Relaxed surfaces of CrTi2N4 (Fd-3m)

Miller indices refer to the conventional cell with roughly a = 8.4 Å. A slab's termination, or an adsorbate's site, needn't be the most stable one. Unless it was free, the lattice is the bulk crystal's, which may come from another functional.

A (100) slab (6 Cr, 24 N and 12 Ti atoms, net moment 11.5 μB), relaxed in r2SCAN:
42
Lattice="5.914 0 0 0 5.914 0 0 0 27.3092" pbc="T T F"
N 3.168 0.07 7.217
N 5.703 0.07 7.217
Ti 1.479 0.07 8.046
Cr 4.436 0.07 8.263
N 1.479 1.51 9.324
N 4.436 1.646 9.332
N 4.436 4.408 9.333
N 1.479 4.543 9.323
Ti 2.963 3.027 9.539
Ti 5.908 3.027 9.539
Cr 1.479 0.07 10.656
N 2.998 3.027 11.415
N 5.873 3.027 11.415
N 3.047 0.07 11.602
N 5.824 0.07 11.602
Ti 4.436 1.527 11.593
Ti 4.436 4.525 11.593
Cr 1.479 3.026 12.599
N 4.436 1.514 13.579
N 4.436 4.539 13.579
Ti 0 0.07 13.655
Ti 2.957 0.07 13.655
N 1.479 1.514 13.731
N 1.479 4.539 13.73
Cr 4.436 3.026 14.71
N 0.09 0.07 15.707
N 2.867 0.07 15.707
Ti 1.479 1.527 15.716
Ti 1.479 4.525 15.716
N 0.041 3.027 15.895
N 2.916 3.027 15.895
Cr 4.436 0.07 16.653
Ti 0.006 3.027 17.77
Ti 2.951 3.027 17.77
N 4.436 1.51 17.985
N 1.479 1.646 17.977
N 1.479 4.408 17.976
N 4.436 4.543 17.986
Cr 1.479 0.07 19.047
Ti 4.436 0.07 19.264
N 0.211 0.07 20.092
N 2.746 0.07 20.092

A (100) slab (6 Cr, 24 N and 12 Ti atoms, net moment 11.9 μB), relaxed in r2SCAN with the first 14 atoms held:
42
Lattice="5.914 0 0 0 5.914 0 0 0 26.2319" pbc="T T F"
N 3.002 2.957 11.532
N 5.869 2.957 11.532
N 3.002 0 11.595
N 5.869 0 11.595
Ti 4.436 1.479 11.564
Ti 4.436 4.436 11.564
Cr 1.479 2.957 12.609
N 4.436 1.434 13.623
N 4.436 4.481 13.623
Ti 0 0 13.655
Ti 2.957 0 13.655
N 1.479 1.434 13.686
N 1.479 4.481 13.686
Cr 4.436 2.957 14.7
N 3.015 0 7.448
N 5.831 0 7.453
Ti 1.477 1.519 7.543
N 0.204 2.957 7.515
N 2.743 2.957 7.513
Ti 1.477 4.395 7.543
Cr 4.425 0 8.384
Ti 2.982 2.957 9.418
Ti 5.889 2.957 9.413
N 1.47 1.524 9.464
N 4.425 1.495 9.478
N 1.47 4.39 9.464
N 4.425 4.419 9.478
Cr 1.47 0 10.536
N 0.128 0 15.673
Ti 1.446 1.485 15.688
Ti 1.446 4.429 15.688
N 0.033 2.957 15.842
N 2.912 2.957 15.799
N 2.896 0 16.011
Cr 4.669 0 16.925
Ti 2.992 2.957 17.72
Ti 5.901 2.957 17.751
Cr 2.435 0 17.94
N 4.28 1.478 17.941
N 1.404 1.592 17.853
N 1.404 4.322 17.853
N 4.28 4.436 17.941

A (310) slab (16 Cr, 64 N and 32 Ti atoms, net moment 31.9 μB), relaxed in r2SCAN:
112
Lattice="8.3637 0 0 0 13.2242 0 0 0 25.3196" pbc="T T F"
N 2.369 5.431 7.367
N 5.333 4.09 7.571
Ti 4.174 5.571 7.726
N 3.85 0.812 8.003
N 8.286 0.799 8.141
Ti 1.992 7.251 8.071
N 0.109 7.388 8.144
N 4.182 7.518 8.074
Ti 1.888 0.91 8.216
Ti 4.254 2.668 8.565
N 2.177 2.639 8.746
N 2.012 9.182 8.669
N 6.256 9.345 8.675
Cr 3.848 9.556 8.728
Ti 8.337 9.22 8.821
Cr 1.85 4.495 8.983
N 6.272 2.347 9.094
Ti 6.401 4.347 9.216
N 8.281 4.577 9.343
Cr 5.435 7.843 9.341
N 8.335 11.158 9.407
N 4.294 11.271 9.375
Cr 7.38 1.202 9.463
N 3.885 4.65 9.461
Ti 6.342 11.093 9.527
Ti 4.196 13.192 9.67
Ti 8.285 6.563 9.836
N 2.131 0.071 9.936
N 6.274 6.307 9.934
N 1.955 6.521 9.903
N 6.261 13.084 9.997
N 4.097 8.684 10.484
N 4.193 1.964 10.575
N 8.332 8.508 10.605
Cr 1.016 11.897 10.619
Ti 2.061 8.619 10.732
N 0.093 1.919 10.797
Ti 2.288 1.968 10.791
Cr 3.117 5.422 10.894
N 1.999 3.965 11.237
Ti 0.035 3.892 11.313
N 6.275 3.979 11.311
N 2.065 10.477 11.362
N 6.167 10.617 11.366
Ti 4.075 10.735 11.407
Ti 6.287 5.843 11.859
N 4.171 12.592 11.915
Cr 5.181 2.636 11.998
N 8.272 5.892 12.01
Cr 7.335 9.302 11.987
N 8.288 12.528 12.05
Ti 6.225 12.681 11.96
N 4.281 6.084 12.135
Ti 0.117 1.272 12.617
N 6.263 7.933 12.634
N 2.107 7.956 12.586
N 2.081 1.324 12.686
N 6.289 1.301 12.733
Ti 4.299 7.985 12.703
N 0.099 3.173 13.184
N 4.09 3.365 13.309
Cr 0.999 6.621 13.322
N 4.106 9.953 13.27
Cr 3.153 13.179 13.332
Ti 2.043 9.8 13.359
N 8.353 9.889 13.404
Ti 2.105 3.414 13.461
Ti 8.256 11.747 13.913
N 2.093 5.278 14.009
Ti 4.217 5.365 14.007
N 1.986 11.864 13.953
N 6.247 12.004 13.958
N 6.18 5.292 14.083
Cr 7.299 3.834 14.425
N 4.274 7.338 14.523
Ti 6.469 7.289 14.528
Ti 6.243 0.638 14.587
N 4.15 0.749 14.715
N 0.011 7.293 14.744
Cr 5.198 10.585 14.701
N 8.279 0.573 14.836
N 2.079 9.397 15.323
N 6.136 2.736 15.416
N 2.092 2.95 15.385
N 6.313 9.186 15.384
Ti 4.103 2.694 15.483
Ti 0.014 9.289 15.65
Ti 2.161 11.388 15.793
N 8.067 4.607 15.858
Cr 3.199 8.055 15.856
N 0.112 11.21 15.945
N 4.153 11.323 15.913
Cr 1.254 1.414 15.978
N 4.099 4.68 15.977
Ti 2.219 4.91 16.104
N 2.09 6.91 16.226
Cr 6.032 4.762 16.336
Ti 4.155 0.036 16.498
N 6.358 6.618 16.573
Cr 8.03 12.925 16.592
N 2.075 13.136 16.645
N 6.194 0.075 16.651
Ti 0.073 6.589 16.755
Ti 6.07 8.347 17.103
N 0.001 1.739 17.246
N 4.291 1.869 17.176
Ti 6.174 2.006 17.249
N 4.104 8.458 17.179
N 8.032 8.445 17.317
Ti 8.356 3.686 17.594
N 1.151 5.167 17.749
N 6.551 3.826 17.953

A (111) slab (12 Cr, 48 N and 24 Ti atoms, net moment 23.9 μB), relaxed in r2SCAN:
84
Lattice="5.914 0 0 0 10.2434 0 0 0 29.1864" pbc="T T F"
Ti 4.436 2.537 7.563
N 4.436 0.946 8.511
N 3.065 3.337 8.462
N 5.806 3.337 8.462
N 1.479 6.01 8.548
N 3.029 8.639 8.609
N 5.842 8.639 8.609
N 4.436 5.977 8.72
N 1.479 0.899 8.843
Cr 1.479 4.26 9.226
Cr 4.436 9.43 9.185
Ti 0.045 6.826 9.499
Ti 2.912 6.826 9.499
Ti 1.479 9.424 9.614
Ti 4.436 4.384 9.673
Ti 0.046 1.709 9.788
Ti 2.911 1.709 9.788
N 1.479 2.69 10.816
N 0.05 5.1 10.774
N 2.907 5.1 10.774
N 1.479 7.695 10.847
N 4.436 7.742 10.904
N 3.042 10.225 10.857
N 5.829 10.225 10.857
N 4.436 2.569 10.995
Cr 1.479 4.334 11.693
Cr 4.436 9.372 11.73
Ti 4.436 6.138 12.08
Ti 1.479 0.762 12.28
Cr 1.479 7.695 12.642
Cr 4.436 2.55 12.75
N 4.436 4.347 13.348
N 3.014 6.803 13.326
N 5.857 6.803 13.326
N 0.08 1.653 13.362
N 2.877 1.653 13.362
N 1.479 9.44 13.36
N 1.479 4.259 13.513
N 4.436 9.402 13.562
Ti 2.99 5.123 14.502
Ti 5.881 5.123 14.502
Ti 1.479 2.561 14.593
Ti 4.436 7.683 14.593
Ti 2.99 10.242 14.685
Ti 5.881 10.242 14.685
N 4.436 5.963 15.625
N 1.479 0.863 15.673
N 4.436 0.775 15.838
N 0.08 3.469 15.825
N 2.877 3.469 15.825
N 1.479 5.925 15.826
N 3.014 8.562 15.86
N 5.857 8.562 15.86
Cr 4.436 2.572 16.436
Cr 1.479 7.67 16.544
Ti 1.479 4.36 16.907
Ti 4.436 9.227 17.106
Cr 1.479 0.787 17.493
Cr 4.436 5.993 17.457
N 4.436 2.552 18.192
N 3.042 5.14 18.33
N 5.829 5.14 18.33
N 4.436 7.623 18.283
N 1.479 7.67 18.34
N 0.05 0.022 18.412
N 2.907 0.022 18.412
N 1.479 2.431 18.37
Ti 0.046 3.413 19.398
Ti 2.911 3.413 19.398
Ti 4.436 0.738 19.513
Ti 1.479 5.941 19.573
Ti 0.045 8.539 19.687
Ti 2.912 8.539 19.687
Cr 1.479 0.862 19.961
Cr 4.436 5.935 20.001
N 1.479 4.222 20.343
N 4.436 9.388 20.466
N 3.029 6.726 20.578
N 5.842 6.726 20.578
N 1.479 9.355 20.639
N 3.065 1.785 20.724
N 5.806 1.785 20.724
N 4.436 4.176 20.675
Ti 4.436 2.585 21.623

A (210) slab (12 Cr, 48 N and 24 Ti atoms, net moment 23.9 μB), relaxed in r2SCAN with the first 34 atoms held:
84
Lattice="8.3637 0 0 -4.1819 9.3509 0 0 0 25.978" pbc="T T F"
Ti 0 3.74 11.105
N 2.059 3.698 11.119
N 6.305 3.783 11.09
N 0.032 8.402 11.062
Ti 2.091 8.416 11.105
N 4.15 8.43 11.147
Cr 5.227 2.338 11.572
Ti 0 0.935 12.04
N 2.059 0.978 12.025
Ti -2.091 5.611 12.04
N -0.032 5.596 11.997
N 6.305 0.892 12.054
N 4.214 5.625 12.082
Cr -1.045 8.883 12.507
N 0.032 2.791 12.932
Ti 2.091 2.805 12.975
N 4.15 2.819 13.017
N -2.123 7.438 12.989
N 2.123 7.523 12.961
Ti 4.182 7.481 12.975
Cr 1.045 6.078 13.442
Ti 6.273 0 13.91
N 2.123 4.633 13.924
Ti 4.182 4.675 13.91
N 6.241 4.718 13.896
N 4.15 9.337 13.867
N 4.214 0.014 13.953
Cr -1.045 3.273 14.377
N 2.123 1.913 14.831
Ti 4.182 1.87 14.845
Ti -2.091 6.546 14.845
N 4.214 6.531 14.802
N 6.241 1.828 14.859
N -0.032 6.56 14.888
N 2.265 5.763 7.29
N 5.464 4.583 7.507
Ti 4.142 5.889 7.609
N 6.39 2.408 8.092
N 2.372 2.843 8.247
N 4.187 7.61 8.295
Ti 4.237 3.093 8.36
Ti 2.009 7.529 8.364
N 0.118 7.612 8.441
Cr 1.817 4.598 8.577
Ti -1.925 4.677 9.134
N -0.02 4.701 9.241
N 2.029 9.267 9.227
N 2.133 0.043 9.276
N 3.739 4.761 9.262
Ti -0.1 9.233 9.366
Cr 6.579 1.686 9.489
Cr -3.123 7.978 9.666
Ti 1.914 1.8 9.938
N 4.502 1.917 9.909
N -2.096 6.402 10.047
N 1.981 6.583 10.046
Ti -0.052 6.556 10.089
N 0.016 1.891 10.206
Cr 2.984 5.221 10.855
Cr 0.969 0.532 15.363
Ti 1.968 3.742 15.655
N -2.11 8.422 15.805
N 2.064 8.506 15.829
N 4.139 3.611 15.938
N -0.02 3.822 15.857
Ti 0.03 8.472 15.886
Cr 3.113 7.063 16.258
Ti 6.41 1.069 16.616
N 4.332 0.922 16.668
N 0.007 1.02 16.769
N 2.082 5.584 16.75
N -2.071 5.811 16.767
Ti -0.013 5.795 16.923
Cr 5.383 4.288 17.303
Ti -2.257 7.575 17.447
Cr 3.81 2.486 17.532
N 4.037 7.365 17.545
N 6.312 2.739 17.641
N 2.003 2.893 17.619
Ti -0.054 2.975 17.563
N -0.366 7.546 17.606
Ti 2.197 4.636 18.37
N 0.292 4.653 18.511
N 4.166 4.166 18.551
